Relaxed structures: HfSSe on PdS2

In the stack, the two sheets are strained by up to about 3% to share a cell.

The stack (Hf15Pd12S39Se15), relaxed in r2SCAN+rVV10:
81
Lattice="11.0563 0 0 -5.5282 16.0949 0 0 0 21.5329" pbc="T T F"
S -0.616 3.226 6.97
S 4.924 3.221 6.99
S 2.159 4.824 6.992
S 7.679 4.821 6.97
S -0.608 8.589 6.998
S 4.921 8.59 6.995
S -3.372 10.187 6.977
S 2.155 10.19 7.004
S -0.604 13.949 7.004
S 4.914 13.956 6.981
S -3.367 15.552 6.996
S 2.153 15.553 7.001
Pd -5.527 16.091 7.649
Pd 2.771 2.686 7.653
Pd 8.292 2.687 7.657
Pd 0.002 5.358 7.653
Pd 5.535 5.361 7.655
Pd -2.766 8.051 7.661
Pd 2.768 8.051 7.664
Pd 0.001 10.726 7.678
Pd 5.534 10.728 7.654
Pd -2.761 13.414 7.665
Pd 2.766 13.415 7.671
Pd 0 16.091 7.675
S 3.368 0.542 8.312
S 8.9 0.547 8.302
S 0.609 2.139 8.261
S 6.132 2.147 8.312
S 3.382 5.907 8.294
S 8.889 5.902 8.28
S 0.609 7.493 8.297
S 6.131 7.509 8.311
S -2.17 11.26 8.306
S 3.382 11.268 8.307
S 0.606 12.872 8.327
S 6.133 12.881 8.291
Se 3.992 2.319 11.53
Se 7.69 2.317 11.543
Se 2.138 5.531 11.548
Se 5.842 5.53 11.526
Se 3.993 8.751 11.522
Se 7.687 8.754 11.531
Se -3.382 15.183 11.532
Se 0.311 15.191 11.524
Se 4.001 15.178 11.539
Se 0.305 2.314 11.574
Se -1.521 5.529 11.567
Se 0.307 8.761 11.55
Se -1.526 11.98 11.555
Se 2.148 11.974 11.55
Se 5.837 11.96 11.554
Hf 0.31 0.164 13.147
Hf 3.995 0.168 13.13
Hf 7.681 0.167 13.136
Hf 5.838 3.387 13.138
Hf 3.994 6.607 13.13
Hf 7.682 6.608 13.139
Hf -1.532 9.828 13.148
Hf 2.152 9.826 13.142
Hf 5.838 9.82 13.141
Hf -3.376 13.045 13.147
Hf 3.995 13.042 13.148
Hf 2.151 3.387 13.151
Hf 9.526 3.386 13.164
Hf 0.311 6.61 13.158
Hf 0.31 13.049 13.153
S 2.16 1.242 14.522
S 5.836 1.248 14.514
S 9.518 1.238 14.527
S 0.314 4.47 14.537
S 3.999 4.47 14.518
S 7.673 4.47 14.524
S -1.539 7.69 14.527
S 2.161 7.688 14.524
S 5.836 7.683 14.518
S -3.378 10.903 14.523
S 0.311 10.909 14.526
S 3.995 10.9 14.522
S -1.535 14.132 14.523
S 2.153 14.129 14.525
S 5.838 14.122 14.529
